Relaxed structures: P-3m1 MgCl2(0001) on F-43m CdTe(111)B

7 cells of MgCl2(0001) on 4 of CdTe(111)B, with [1-540] along [10-1]; the film is strained by −3.5% and −3.5% in the plane and +3.5% along its normal. The learned potential PET-MAD placed the film on the substrate, for up to three pairs of terminations. DFT then relaxed up to 6 Å on each side of the interface, with the rest of the substrate held and the rest of the film rigid, and the same atoms of each slab alone.

The interface (24 Cd, 56 Cl, 28 Mg and 24 Te atoms), relaxed in r2SCAN+rVV10:
132
Lattice="9.2304 0 0 4.6152 7.9938 0 0 0 57.6" pbc="T T F"
Te 2.317 1.34 7.116
Te 6.928 1.641 7.09
Cd 11.536 4.221 7.068
Te 4.873 5.19 7.085
Te 8.969 5.186 7.081
Cd 9.428 7.893 7.067
Cd 13.668 7.9 7.067
Cd 6.924 1.347 9.914
Cd 4.63 5.322 9.91
Cd 9.219 5.322 9.908
Cd 2.31 1.333 9.96
Te 4.615 2.665 10.882
Te 9.23 2.665 10.882
Te 6.923 6.662 10.882
Te 11.538 6.662 10.882
Cd 4.615 2.665 13.709
Cd 9.23 2.665 13.709
Cd 6.923 6.662 13.709
Cd 11.538 6.662 13.709
Te 0 0 14.651
Te 4.615 0 14.651
Te 2.308 3.997 14.651
Te 6.923 3.997 14.651
Cd 0 0 17.477
Cd 4.615 0 17.477
Cd 2.308 3.997 17.477
Cd 6.923 3.997 17.477
Te 2.308 1.332 18.419
Te 6.923 1.332 18.419
Te 4.615 5.329 18.419
Te 9.23 5.329 18.419
Cd 2.308 1.332 21.245
Cd 6.923 1.332 21.245
Cd 4.615 5.329 21.245
Cd 9.23 5.329 21.245
Te 9.229 2.66 22.137
Te 6.916 6.66 22.13
Te 11.539 6.663 22.125
Te 4.612 2.664 22.299
Cd 9.251 2.479 24.939
Cd 6.745 6.744 24.928
Cd 11.689 6.766 24.923
Cd 4.642 2.7 25.15
Te 9.207 7.929 25.931
Te 7.016 4.037 25.985
Te 11.475 4.05 25.968
Te 13.835 7.989 26.2
Cd 9.254 5.37 27.049
Cl 5.145 0.642 29.814
Cl 8.431 1.808 29.791
Cl 2.486 2.915 29.807
Cl 5.786 4.081 29.805
Cl 9.092 5.216 29.823
Cl 12.363 6.351 29.787
Cl 6.468 7.483 29.79
Mg 3.163 1.018 31.211
Mg 6.452 2.179 31.208
Mg 9.761 3.267 31.246
Mg 3.803 4.446 31.202
Mg 7.066 5.603 31.244
Mg 13.703 7.878 31.17
Mg 10.436 6.767 31.254
Cl 7.134 0.286 32.639
Cl 1.182 1.375 32.638
Cl 4.472 2.549 32.633
Cl 7.774 3.701 32.631
Cl 11.058 4.829 32.633
Cl 5.101 5.983 32.633
Cl 8.432 7.106 32.636
Cl 5.132 0.642 35.746
Cl 8.428 1.784 35.746
Cl 2.495 2.926 35.746
Cl 5.791 4.068 35.746
Cl 9.088 5.21 35.746
Cl 12.384 6.352 35.746
Cl 6.451 7.494 35.746
Mg 3.154 1.022 37.16
Mg 6.45 2.164 37.16
Mg 9.747 3.306 37.16
Mg 3.813 4.448 37.16
Mg 7.11 5.59 37.16
Mg 10.406 6.732 37.16
Mg 13.703 7.874 37.16
Cl 7.11 0.261 38.574
Cl 1.176 1.403 38.574
Cl 4.473 2.545 38.574
Cl 7.769 3.687 38.574
Cl 11.066 4.829 38.574
Cl 5.132 5.971 38.574
Cl 8.428 7.113 38.574
Cl 5.132 0.642 41.796
Cl 8.428 1.784 41.796
Cl 2.495 2.926 41.796
Cl 5.791 4.068 41.796
Cl 9.088 5.21 41.796
Cl 12.384 6.352 41.796
Cl 6.451 7.494 41.796
Mg 3.154 1.022 43.211
Mg 6.45 2.164 43.211
Mg 9.747 3.306 43.211
Mg 3.813 4.448 43.211
Mg 7.11 5.59 43.211
Mg 10.406 6.732 43.211
Mg 13.703 7.874 43.211
Cl 7.11 0.261 44.625
Cl 1.176 1.403 44.625
Cl 4.473 2.545 44.625
Cl 7.769 3.687 44.625
Cl 11.066 4.829 44.625
Cl 5.132 5.971 44.625
Cl 8.428 7.113 44.625
Cl 5.139 0.644 47.734
Cl 8.435 1.786 47.734
Cl 2.501 2.928 47.734
Cl 5.798 4.07 47.734
Cl 9.095 5.212 47.734
Cl 12.391 6.354 47.734
Cl 6.457 7.496 47.734
Mg 3.158 1.024 49.148
Mg 6.455 2.167 49.148
Mg 9.751 3.308 49.148
Mg 3.817 4.45 49.148
Mg 7.114 5.592 49.148
Mg 10.41 6.734 49.148
Mg 13.707 7.876 49.148
Cl 7.114 0.261 50.571
Cl 1.18 1.403 50.571
Cl 4.476 2.545 50.571
Cl 7.773 3.687 50.571
Cl 11.07 4.829 50.571
Cl 5.136 5.971 50.571
Cl 8.432 7.113 50.571

The strained slab of P-3m1 MgCl2(0001) alone (56 Cl and 28 Mg atoms), relaxed in r2SCAN+rVV10:
84
Lattice="9.2304 0 0 4.6152 7.9938 0 0 0 34.56" pbc="T T F"
Cl 5.133 0.641 6.897
Cl 8.429 1.782 6.899
Cl 2.496 2.923 6.897
Cl 5.792 4.066 6.898
Cl 9.09 5.208 6.897
Cl 12.386 6.351 6.897
Cl 6.452 7.493 6.899
Mg 3.155 1.023 8.319
Mg 6.451 2.164 8.319
Mg 9.748 3.308 8.318
Mg 3.813 4.449 8.319
Mg 7.111 5.592 8.318
Mg 10.407 6.734 8.319
Mg 13.704 7.875 8.319
Cl 7.113 0.259 9.731
Cl 1.178 1.403 9.731
Cl 4.474 2.546 9.733
Cl 7.77 3.688 9.731
Cl 11.067 4.829 9.732
Cl 5.134 5.971 9.731
Cl 8.43 7.113 9.731
Cl 5.134 0.643 12.838
Cl 8.431 1.785 12.838
Cl 2.497 2.927 12.838
Cl 5.794 4.069 12.838
Cl 9.09 5.211 12.838
Cl 12.387 6.353 12.838
Cl 6.453 7.495 12.838
Mg 3.156 1.024 14.252
Mg 6.453 2.166 14.252
Mg 9.749 3.308 14.252
Mg 3.816 4.449 14.252
Mg 7.112 5.591 14.252
Mg 10.409 6.733 14.252
Mg 13.705 7.875 14.252
Cl 7.112 0.262 15.667
Cl 1.178 1.404 15.667
Cl 4.475 2.546 15.667
Cl 7.771 3.688 15.667
Cl 11.068 4.83 15.667
Cl 5.134 5.972 15.667
Cl 8.431 7.114 15.667
Cl 5.134 0.643 18.889
Cl 8.431 1.785 18.889
Cl 2.497 2.927 18.889
Cl 5.794 4.069 18.889
Cl 9.09 5.211 18.889
Cl 12.387 6.353 18.889
Cl 6.453 7.495 18.889
Mg 3.156 1.024 20.303
Mg 6.453 2.166 20.303
Mg 9.749 3.308 20.303
Mg 3.816 4.449 20.303
Mg 7.112 5.591 20.303
Mg 10.409 6.733 20.303
Mg 13.705 7.875 20.303
Cl 7.112 0.262 21.717
Cl 1.178 1.404 21.717
Cl 4.475 2.546 21.717
Cl 7.771 3.688 21.717
Cl 11.068 4.83 21.717
Cl 5.134 5.972 21.717
Cl 8.431 7.114 21.717
Cl 5.141 0.645 24.827
Cl 8.438 1.787 24.827
Cl 2.504 2.929 24.827
Cl 5.8 4.071 24.827
Cl 9.097 5.213 24.827
Cl 12.393 6.355 24.827
Cl 6.46 7.497 24.827
Mg 3.16 1.026 26.241
Mg 6.457 2.168 26.241
Mg 9.754 3.309 26.241
Mg 3.82 4.452 26.241
Mg 7.116 5.593 26.241
Mg 10.413 6.735 26.241
Mg 13.709 7.877 26.241
Cl 7.116 0.262 27.663
Cl 1.182 1.404 27.663
Cl 4.479 2.546 27.663
Cl 7.776 3.688 27.663
Cl 11.072 4.83 27.663
Cl 5.138 5.972 27.663
Cl 8.435 7.114 27.663

The interface (24 Cd, 56 Cl, 28 Mg and 24 Te atoms), relaxed in r2SCAN+rVV10:
132
Lattice="9.2304 0 0 4.6152 7.9938 0 0 0 60.48" pbc="T T F"
Te 2.314 3.997 7.117
Cd 2.31 1.56 8.805
Cd 4.422 5.212 8.811
Cd 9.438 5.221 8.813
Te 6.926 6.665 9.468
Cd 6.931 1.343 9.921
Te 4.593 2.676 10.131
Te 9.264 2.684 10.129
Te 11.545 6.642 10.128
Cd 4.615 2.665 12.9
Cd 9.23 2.665 12.9
Cd 6.923 6.662 12.9
Cd 11.538 6.662 12.9
Te 0 0 13.842
Te 4.615 0 13.842
Te 2.308 3.997 13.842
Te 6.923 3.997 13.842
Cd 0 0 16.668
Cd 4.615 0 16.668
Cd 2.308 3.997 16.668
Cd 6.923 3.997 16.668
Te 2.308 1.332 17.61
Te 6.923 1.332 17.61
Te 4.615 5.329 17.61
Te 9.23 5.329 17.61
Cd 2.308 1.332 20.437
Cd 6.923 1.332 20.437
Cd 4.615 5.329 20.437
Cd 9.23 5.329 20.437
Te 4.615 2.665 21.379
Te 9.23 2.665 21.379
Te 6.923 6.662 21.379
Te 11.538 6.662 21.379
Cd 4.638 2.644 24.203
Cd 9.245 2.657 24.203
Cd 6.961 6.605 24.196
Cd 11.55 6.635 24.194
Te 6.937 3.959 25.098
Te 4.659 7.969 25.11
Te 2.326 3.959 25.175
Te 9.231 7.973 25.167
Cd 13.381 7.616 27.84
Cd 6.947 3.927 27.907
Cd 11.566 4.559 27.939
Cd 9.783 7.615 27.912
Te 6.99 1.332 29.068
Te 4.732 5.246 29.117
Te 9.168 5.219 29.129
Cl 3.235 0.552 32.612
Cl 9.814 2.836 32.616
Cl 3.882 3.959 32.644
Cl 7.18 5.111 32.621
Cl 10.495 6.269 32.634
Cl 4.539 7.404 32.621
Cl 6.515 1.699 32.679
Mg 1.248 0.929 34.028
Mg 11.137 4.356 34.043
Mg 5.204 5.497 34.037
Mg 8.505 6.64 34.03
Mg 4.542 2.07 34.075
Mg 7.843 3.217 34.059
Mg 11.802 7.782 34.063
Cl 6.527 7.022 35.447
Cl 5.198 0.159 35.474
Cl 8.513 1.31 35.468
Cl 2.556 2.446 35.463
Cl 5.864 3.605 35.477
Cl 9.164 4.741 35.46
Cl 12.463 5.874 35.465
Cl 3.237 0.537 38.571
Cl 6.534 1.679 38.571
Cl 9.831 2.821 38.571
Cl 3.897 3.963 38.571
Cl 7.193 5.105 38.571
Cl 10.49 6.247 38.571
Cl 4.556 7.389 38.571
Mg 1.259 0.918 39.985
Mg 4.556 2.06 39.985
Mg 7.853 3.202 39.985
Mg 11.149 4.344 39.985
Mg 5.215 5.486 39.985
Mg 8.512 6.628 39.985
Mg 11.809 7.77 39.985
Cl 5.215 0.157 41.399
Cl 8.512 1.298 41.399
Cl 2.578 2.44 41.399
Cl 5.875 3.582 41.399
Cl 9.171 4.724 41.399
Cl 12.468 5.866 41.399
Cl 6.534 7.008 41.399
Cl 3.237 0.537 44.621
Cl 6.534 1.679 44.621
Cl 9.831 2.821 44.621
Cl 3.897 3.963 44.621
Cl 7.193 5.105 44.621
Cl 10.49 6.247 44.621
Cl 4.556 7.389 44.621
Mg 1.259 0.918 46.035
Mg 4.556 2.06 46.035
Mg 7.853 3.202 46.035
Mg 11.149 4.344 46.035
Mg 5.215 5.486 46.035
Mg 8.512 6.628 46.035
Mg 11.809 7.77 46.035
Cl 5.215 0.157 47.45
Cl 8.512 1.298 47.45
Cl 2.578 2.44 47.45
Cl 5.875 3.582 47.45
Cl 9.171 4.724 47.45
Cl 12.468 5.866 47.45
Cl 6.534 7.008 47.45
Cl 3.244 0.539 50.559
Cl 6.541 1.681 50.559
Cl 9.837 2.823 50.559
Cl 3.903 3.965 50.559
Cl 7.2 5.107 50.559
Cl 10.496 6.249 50.559
Cl 4.563 7.391 50.559
Mg 1.263 0.92 51.973
Mg 4.56 2.062 51.973
Mg 7.857 3.204 51.973
Mg 11.153 4.346 51.973
Mg 5.219 5.488 51.973
Mg 8.516 6.63 51.973
Mg 11.812 7.772 51.973
Cl 5.219 0.157 53.396
Cl 8.516 1.298 53.396
Cl 2.582 2.441 53.396
Cl 5.879 3.583 53.396
Cl 9.175 4.724 53.396
Cl 12.472 5.866 53.396
Cl 6.538 7.008 53.396
